Relaxed structures from a DFT study of a vacancy of C in SiC (P63mc); 4H polytype, on the quasi-cubic site of C

They can include metastable forms, forms that only their symmetry keeps from distorting, and reference structures, such as a clean host or a free molecule. Many lattices were held, and may come from another functional. Learned potentials proposed many of the starting structures, and made any amorphous part.

A supercell with the defect (79 C and 80 Si atoms, charge -1, net moment 1 μB), relaxed in HSE06:
159
Lattice="-6.1558 10.6622 0 7.6948 -2.6655 -10.0772 -12.3116 -5.3311 0" pbc="T T T"
Si -6.12 -5.367 -10.052
Si 4.66 -2.678 -10.053
Si -3.07 5.332 -10.075
Si 0.012 5.329 -10.074
Si -10.584 2.557 -10.022
C -6.136 -5.356 -8.166
C -3.079 -5.32 -8.19
C -7.698 -2.659 -8.188
C -4.621 -2.658 -8.186
C -1.538 -2.658 -8.189
C 1.543 -2.664 -8.189
C 4.63 -2.669 -8.169
C -9.279 0.028 -8.217
C -6.169 0.011 -8.191
C -3.084 0.002 -8.187
C -0.001 0 -8.19
C 3.083 -0.001 -8.185
C -7.724 2.695 -8.216
C -4.631 2.669 -8.186
C -1.548 2.661 -8.186
C 1.534 2.663 -8.191
C -6.155 5.34 -8.192
C -3.081 5.33 -8.185
C -0.013 5.33 -8.185
Si -9.478 1.944 -7.807
Si -3.085 -3.554 -7.562
Si -0.001 -3.55 -7.563
Si -4.629 -0.881 -7.556
Si -1.543 -0.885 -7.559
Si 1.54 -0.889 -7.56
Si -7.726 -0.849 -7.568
Si -6.201 1.791 -7.569
Si -3.09 1.778 -7.555
Si -0.005 1.777 -7.561
Si 3.075 1.78 -7.561
Si -4.625 4.445 -7.56
Si -1.542 4.443 -7.555
Si -7.707 4.451 -7.573
Si 1.526 4.453 -7.574
Si -3.069 7.105 -7.553
Si -4.591 -6.279 -7.475
Si -6.152 -3.558 -7.549
Si 4.625 -0.896 -7.55
Si 0.036 7.122 -7.484
C -9.301 1.816 -5.751
C -7.698 -6.22 -5.656
C -9.242 -3.55 -5.666
C -6.171 -3.538 -5.656
C -3.089 -3.547 -5.666
C -10.791 -0.884 -5.677
C -7.715 -0.867 -5.672
C -4.625 -0.879 -5.656
C -1.545 -0.886 -5.663
C 1.535 -0.89 -5.666
C -6.181 1.785 -5.672
C -3.09 1.776 -5.657
C -0.008 1.775 -5.665
C -4.628 4.443 -5.663
C -1.549 4.431 -5.656
C -7.71 4.455 -5.674
C -6.165 7.11 -5.667
C -3.089 7.103 -5.66
C -12.352 1.765 -5.6
C -10.789 4.478 -5.597
Si -9.263 0.044 -5.089
Si -7.745 2.67 -5.088
Si 1.531 2.677 -5.051
Si -6.168 -5.312 -5.022
Si -4.625 -2.658 -5.037
Si -1.549 -2.665 -5.046
Si -7.71 -2.645 -5.046
Si -6.171 0.012 -5.045
Si -3.079 0.003 -5.028
Si -0.003 0 -5.041
Si 3.077 0.002 -5.045
Si -10.796 2.676 -5.038
Si -4.635 2.666 -5.043
Si -1.544 2.656 -5.028
Si -9.241 5.345 -5.026
Si -6.169 5.331 -5.046
Si -3.083 5.326 -5.038
Si -0.015 5.325 -5.025
Si -4.622 7.994 -5.045
Si -1.558 7.995 -5.021
C -9.226 -5.33 -3.163
C -10.774 -2.654 -3.167
C -7.699 -2.653 -3.155
C -9.24 0.018 -3.175
C -6.154 0.007 -3.151
C 0.014 -0.008 -3.156
C -7.708 2.669 -3.174
C -6.158 5.33 -3.155
C -7.701 7.994 -3.163
C -4.61 7.988 -3.162
C -4.617 -2.66 -3.146
C -12.313 -0.006 -3.136
C -3.062 0.002 -3.13
C -1.532 2.647 -3.13
C -13.858 2.67 -3.135
C -10.779 2.672 -3.14
C -4.617 2.663 -3.149
C -12.318 5.342 -3.138
C -9.229 5.339 -3.138
C -3.073 5.32 -3.148
Si -10.756 -4.431 -2.544
Si -7.695 -4.431 -2.521
Si -12.307 -1.78 -2.511
Si -9.238 -1.76 -2.533
Si -6.156 -1.77 -2.522
Si -3.073 -1.777 -2.514
Si -13.849 0.889 -2.516
Si -10.773 0.895 -2.522
Si -7.699 0.897 -2.534
Si -4.607 0.888 -2.513
Si -1.502 0.867 -2.477
Si -3.069 3.542 -2.511
Si -15.392 3.559 -2.519
Si -12.315 3.561 -2.516
Si -9.236 3.557 -2.522
Si -6.162 3.551 -2.532
Si -10.771 6.224 -2.516
Si -7.691 6.223 -2.515
Si -4.612 6.211 -2.526
Si -6.152 8.869 -2.54
C -10.716 -4.419 -0.683
C -6.143 8.825 -0.68
C -12.302 -1.782 -0.616
C -9.227 -1.767 -0.63
C -6.147 -1.774 -0.625
C -13.845 0.886 -0.621
C -10.768 0.889 -0.622
C -7.685 0.89 -0.631
C -4.587 0.881 -0.615
C -6.15 3.545 -0.631
C -3.051 3.527 -0.612
C -15.39 3.556 -0.627
C -12.31 3.557 -0.62
C -9.23 3.553 -0.623
C -13.83 6.228 -0.632
C -10.764 6.221 -0.62
C -7.688 6.215 -0.618
C -4.601 6.192 -0.634
C -9.222 8.88 -0.618
C -1.449 0.836 -0.544
Si -10.764 -2.672 -0.003
Si -7.691 -2.66 -0.006
Si -12.308 -0.003 0.001
Si -9.228 0.003 -0.003
Si -6.142 0.001 -0.003
Si -13.855 2.668 -0.003
Si -10.773 2.666 -0.002
Si -7.692 2.663 -0.005
Si -4.605 2.657 0.001
Si -15.373 5.346 -0.016
Si -12.307 5.335 0
Si -9.229 5.329 0.001
Si -6.15 5.323 -0.005
Si -3.067 5.314 -0.001
Si -4.618 7.971 -0.017
